Relaxed structures: Pnnm Zr2Se(010) on P-3m1 ZrSe2(0001)

1 cell of Zr2Se(010) on 4 of ZrSe2(0001), with [001] along [11-20]; the film is strained by +4.9% and +3.9% in the plane and −3.9% along its normal. The learned potential PET-MAD placed the film on the substrate, for up to three pairs of terminations. DFT then relaxed up to 6 Å on each side of the interface, with the rest of the substrate held and the rest of the film rigid, and the same atoms of each slab alone.

The interface (44 Se and 40 Zr atoms), relaxed in r2SCAN+rVV10:
84
Lattice="3.7959 0 0 0 13.1494 0 0 0 51.2" pbc="T T F"
Se 1.899 1.095 6.671
Se 0.001 4.383 6.671
Se 1.899 7.67 6.671
Se 0.001 10.957 6.671
Zr 1.893 3.279 8.233
Zr 3.791 6.566 8.233
Zr 1.893 9.853 8.233
Zr 3.791 13.141 8.233
Se 3.794 2.193 9.791
Se 1.897 5.48 9.791
Se 3.794 8.768 9.791
Se 1.897 12.055 9.791
Se 1.898 1.096 12.809
Se 0 4.383 12.809
Se 1.898 7.671 12.809
Se 0 10.958 12.809
Zr 0 0 14.377
Zr 1.898 3.287 14.377
Zr 0 6.575 14.377
Zr 1.898 9.862 14.377
Se 0 2.192 15.944
Se 1.898 5.479 15.944
Se 0 8.766 15.944
Se 1.898 12.054 15.944
Se 1.898 1.096 19.002
Se 0 4.383 19.002
Se 1.898 7.671 19.002
Se 0 10.958 19.002
Zr 0 0 20.569
Zr 1.898 3.287 20.569
Zr 0 6.575 20.569
Zr 1.898 9.862 20.569
Se 0 2.192 22.137
Se 1.898 5.479 22.137
Se 0 8.766 22.137
Se 1.898 12.054 22.137
Se 3.786 10.596 24.941
Se 1.889 1.492 25.109
Se 1.886 7.525 25.443
Se 3.784 4.492 25.734
Zr 3.787 12.912 25.989
Zr 1.887 9.806 26.758
Zr 1.887 3.279 27.078
Zr 3.784 6.931 27.223
Se 1.889 12.362 27.671
Se 1.886 5.549 28.627
Se 3.783 9.304 28.723
Se 3.782 2.453 29.121
Zr 1.885 7.779 30.056
Se 1.882 12.493 30.622
Zr 1.883 3.844 30.778
Zr 3.78 10.572 31.131
Se 3.781 5.974 31.513
Zr 3.78 1.136 31.553
Se 1.882 9.109 32.423
Zr 1.881 11.95 33.302
Zr 3.78 3.84 33.434
Se 1.882 1.773 33.467
Zr 1.883 6.526 33.523
Zr 3.78 9.451 34.422
Zr 3.779 0.495 35.096
Zr 1.884 3.388 35.937
Zr 3.78 6.074 35.929
Se 1.883 8.153 36.005
Zr 1.878 11.166 36.367
Se 1.88 0.832 37.04
Zr 3.781 9.012 37.827
Se 3.782 4.028 37.911
Zr 1.881 6.04 38.468
Zr 3.779 12.612 38.605
Zr 1.883 2.452 39.244
Se 1.882 10.599 39.157
Se 3.779 7.396 40.012
Zr 3.776 4.568 40.712
Se 3.782 1.505 40.977
Zr 3.782 9.929 41.161
Zr 1.885 12.611 41.179
Zr 1.879 6.974 42.016
Zr 1.883 2.806 42.615
Zr 1.877 10.421 43.517
Zr 3.779 13.092 43.481
Se 3.776 8.295 43.596
Zr 3.779 5.093 43.748
Se 3.778 2.485 44.579

The strained slab of Pnnm Zr2Se(010) alone (12 Se and 24 Zr atoms), relaxed in r2SCAN+rVV10:
36
Lattice="3.7959 0 0 0 13.1494 0 0 0 28" pbc="T T F"
Se 1.878 12.251 6.844
Zr 1.877 7.56 7.049
Zr 3.776 10.279 7.553
Zr 1.878 3.468 7.785
Se 3.776 5.639 7.886
Zr 3.776 0.782 8.12
Se 1.878 9.09 9.106
Zr 1.878 11.885 9.682
Se 1.878 1.679 9.96
Zr 1.879 6.482 10.042
Zr 3.777 3.734 10.083
Zr 3.776 9.478 11.018
Zr 3.775 0.434 11.621
Zr 1.881 3.393 12.487
Zr 3.777 6.08 12.479
Se 1.88 8.159 12.555
Zr 1.875 11.172 12.917
Se 1.877 0.838 13.59
Zr 3.778 9.017 14.376
Se 3.779 4.034 14.461
Zr 1.878 6.046 15.017
Zr 3.776 12.618 15.155
Se 1.879 10.605 15.707
Zr 1.88 2.457 15.794
Se 3.776 7.402 16.562
Zr 3.773 4.574 17.262
Se 3.778 1.51 17.526
Zr 3.779 9.935 17.711
Zr 1.881 12.616 17.729
Zr 1.876 6.979 18.566
Zr 1.88 2.812 19.165
Zr 3.776 13.098 20.031
Se 3.773 8.301 20.145
Zr 1.874 10.427 20.067
Zr 3.776 5.099 20.298
Se 3.775 2.491 21.129

The interface (44 Se and 40 Zr atoms), relaxed in r2SCAN+rVV10:
84
Lattice="3.7959 0 0 0 13.1494 0 0 0 51.2" pbc="T T F"
Se 1.899 1.095 6.826
Se 0.001 4.383 6.826
Se 1.899 7.67 6.826
Se 0.001 10.957 6.826
Zr 1.893 3.279 8.389
Zr 3.791 6.566 8.389
Zr 1.893 9.853 8.389
Zr 3.791 13.141 8.389
Se 3.794 2.193 9.946
Se 1.897 5.48 9.946
Se 3.794 8.768 9.946
Se 1.897 12.055 9.946
Se 1.898 1.096 12.965
Se 0 4.383 12.965
Se 1.898 7.671 12.965
Se 0 10.958 12.965
Zr 0 0 14.532
Zr 1.898 3.287 14.532
Zr 0 6.575 14.532
Zr 1.898 9.862 14.532
Se 0 2.192 16.1
Se 1.898 5.479 16.1
Se 0 8.766 16.1
Se 1.898 12.054 16.1
Se 1.898 1.096 19.157
Se 0 4.383 19.157
Se 1.898 7.671 19.157
Se 0 10.958 19.157
Zr 0 0 20.725
Zr 1.898 3.287 20.725
Zr 0 6.575 20.725
Zr 1.898 9.862 20.725
Se 0 2.192 22.292
Se 1.898 5.479 22.292
Se 0 8.766 22.292
Se 1.898 12.054 22.292
Se 1.879 7.561 25.186
Se 3.778 11.14 25.243
Se 1.878 1.189 25.508
Se 3.775 4.106 25.586
Zr 1.88 9.89 26.575
Zr 3.778 6.403 26.722
Zr 3.775 0.137 27.027
Zr 1.877 3.196 27.344
Se 3.777 8.733 28.063
Se 1.877 11.938 28.542
Se 1.878 5.752 28.62
Se 3.774 1.966 29.038
Zr 3.774 7.263 30.436
Zr 3.774 12.673 30.522
Se 3.772 10.029 30.623
Zr 1.875 2.511 31.033
Se 3.773 4.561 31.288
Zr 1.874 9.889 32.363
Zr 1.875 5.894 32.774
Zr 1.874 0.167 33.343
Zr 3.772 2.848 33.621
Se 3.772 11.365 33.901
Zr 3.772 8.165 34.109
Se 3.772 5.351 34.739
Zr 1.873 10.288 35.52
Se 1.873 2.122 35.602
Zr 3.773 0.11 36.157
Zr 1.874 6.69 36.293
Se 3.772 8.702 36.848
Zr 3.77 3.7 36.929
Se 1.874 11.892 37.724
Zr 1.873 1.56 38.395
Se 1.872 4.564 38.755
Zr 3.773 6.646 38.829
Zr 1.873 9.338 38.827
Zr 3.773 12.375 39.691
Zr 3.77 3.213 40.309
Zr 3.773 9.008 41.205
Zr 1.877 6.279 41.27
Se 1.876 11.069 41.356
Zr 1.871 0.875 41.625
Se 1.872 3.684 42.214
Zr 3.774 11.947 43.183
Se 3.767 7.084 43.385
Zr 1.874 9.184 43.469
Zr 3.771 2.43 43.746
Zr 1.871 5.204 44.285
Se 1.874 0.483 44.447

The strained slab of Pnnm Zr2Se(010) alone (12 Se and 24 Zr atoms), relaxed in r2SCAN+rVV10:
36
Lattice="3.7959 0 0 0 13.1494 0 0 0 28" pbc="T T F"
Se 3.763 10.074 6.798
Zr 3.763 7.497 7.647
Se 3.763 4.353 7.827
Zr 1.865 2.191 7.926
Zr 3.763 12.601 7.967
Zr 1.865 9.71 8.761
Zr 1.866 5.707 9.414
Zr 3.763 2.709 10.307
Zr 1.865 13.127 10.284
Se 3.763 11.043 10.365
Zr 3.764 8.063 10.735
Se 3.764 5.27 11.411
Zr 1.865 10.233 12.206
Se 1.865 2.067 12.288
Zr 3.765 0.056 12.843
Zr 1.866 6.635 12.979
Se 3.764 8.648 13.534
Zr 3.762 3.645 13.615
Se 1.865 11.837 14.41
Zr 1.865 1.505 15.081
Se 1.864 4.509 15.441
Zr 3.765 6.591 15.515
Zr 1.865 9.284 15.513
Zr 3.764 12.321 16.377
Zr 3.762 3.159 16.995
Zr 3.765 8.954 17.891
Zr 1.868 6.225 17.956
Se 1.868 11.014 18.043
Zr 1.863 0.82 18.311
Se 1.864 3.63 18.9
Zr 3.765 11.892 19.869
Se 3.759 7.03 20.071
Zr 1.865 9.13 20.155
Zr 3.763 2.375 20.432
Zr 1.863 5.149 20.971
Se 1.866 0.429 21.133

The interface (44 Se and 40 Zr atoms), relaxed in r2SCAN+rVV10:
84
Lattice="3.7959 0 0 0 13.1494 0 0 0 53.76" pbc="T T F"
Se 1.899 1.095 6.908
Se 0.001 4.383 6.908
Se 1.899 7.67 6.908
Se 0.001 10.957 6.908
Zr 1.893 3.279 8.471
Zr 3.791 6.566 8.471
Zr 1.893 9.853 8.471
Zr 3.791 13.141 8.471
Se 3.794 2.193 10.028
Se 1.897 5.48 10.028
Se 3.794 8.768 10.028
Se 1.897 12.055 10.028
Se 1.898 1.096 13.047
Se 0 4.383 13.047
Se 1.898 7.671 13.047
Se 0 10.958 13.047
Zr 0 0 14.615
Zr 1.898 3.287 14.615
Zr 0 6.575 14.615
Zr 1.898 9.862 14.615
Se 0 2.192 16.182
Se 1.898 5.479 16.182
Se 0 8.766 16.182
Se 1.898 12.054 16.182
Se 1.898 1.096 19.239
Se 0 4.383 19.239
Se 1.898 7.671 19.239
Se 0 10.958 19.239
Zr 0 0 20.807
Zr 1.898 3.287 20.807
Zr 0 6.575 20.807
Zr 1.898 9.862 20.807
Se 0 2.192 22.375
Se 1.898 5.479 22.375
Se 0 8.766 22.375
Se 1.898 12.054 22.375
Se 1.895 7.769 25.307
Se 1.896 1.067 25.37
Se 3.794 4.396 25.351
Se 3.794 10.942 25.416
Zr 3.793 6.672 26.8
Zr 1.896 3.264 26.873
Zr 3.794 13.119 26.948
Zr 1.896 9.905 27.011
Se 1.894 5.591 28.408
Se 3.794 2.193 28.471
Se 3.793 8.744 28.566
Se 1.896 12.086 28.586
Se 3.788 4.315 30.846
Zr 1.89 6.144 31.256
Zr 1.89 2.975 32.129
Se 3.788 7.748 32.527
Zr 3.788 4.974 33.542
Se 3.788 1.872 33.813
Zr 1.89 12.854 33.788
Zr 3.788 10.231 33.865
Zr 1.89 7.347 34.598
Zr 1.891 3.196 35.416
Zr 3.788 0.241 36.169
Zr 1.89 10.707 36.157
Se 3.788 8.604 36.256
Zr 3.79 5.635 36.641
Se 3.789 2.817 37.317
Zr 1.889 7.785 38.106
Se 1.889 12.768 38.189
Zr 3.789 10.757 38.744
Zr 1.891 4.187 38.879
Se 3.788 6.199 39.435
Zr 3.787 1.197 39.516
Se 1.89 9.389 40.311
Zr 1.889 12.207 40.981
Se 1.89 2.062 41.329
Zr 1.89 6.826 41.436
Zr 3.79 4.144 41.454
Zr 3.787 9.796 42.25
Zr 3.787 0.744 42.98
Zr 1.89 3.709 43.742
Zr 3.786 6.294 43.811
Se 1.89 8.433 43.877
Zr 1.888 11.489 44.102
Se 1.891 1.21 45.029
Zr 3.79 9.534 45.542
Zr 3.787 12.666 46.102
Se 1.891 10.898 46.952

The strained slab of Pnnm Zr2Se(010) alone (12 Se and 24 Zr atoms), relaxed in r2SCAN+rVV10:
36
Lattice="3.7959 0 0 0 13.1494 0 0 0 30.24" pbc="T T F"
Se 3.791 4.284 6.942
Zr 1.893 6.086 7.804
Zr 1.893 2.921 8.372
Se 3.791 7.778 8.88
Zr 3.791 4.909 9.786
Se 3.791 1.927 10.101
Zr 1.893 12.912 10.082
Zr 3.791 10.271 10.194
Zr 1.893 7.302 10.919
Zr 1.894 3.222 11.693
Zr 3.791 0.259 12.479
Zr 1.893 10.704 12.481
Se 3.791 8.605 12.569
Zr 3.793 5.639 12.948
Se 3.791 2.821 13.624
Zr 1.892 7.789 14.414
Se 1.892 12.772 14.496
Zr 3.792 10.761 15.051
Zr 1.893 4.191 15.186
Se 3.791 6.203 15.742
Zr 3.789 1.2 15.823
Se 1.893 9.392 16.618
Zr 1.892 12.21 17.288
Se 1.892 2.066 17.636
Zr 1.893 6.83 17.743
Zr 3.793 4.147 17.761
Zr 3.79 9.8 18.558
Zr 3.79 0.747 19.287
Zr 1.893 3.713 20.049
Zr 3.788 6.298 20.118
Se 1.892 8.437 20.184
Zr 1.891 11.492 20.409
Se 1.893 1.214 21.336
Zr 3.792 9.537 21.849
Zr 3.79 12.67 22.409
Se 1.893 10.901 23.259
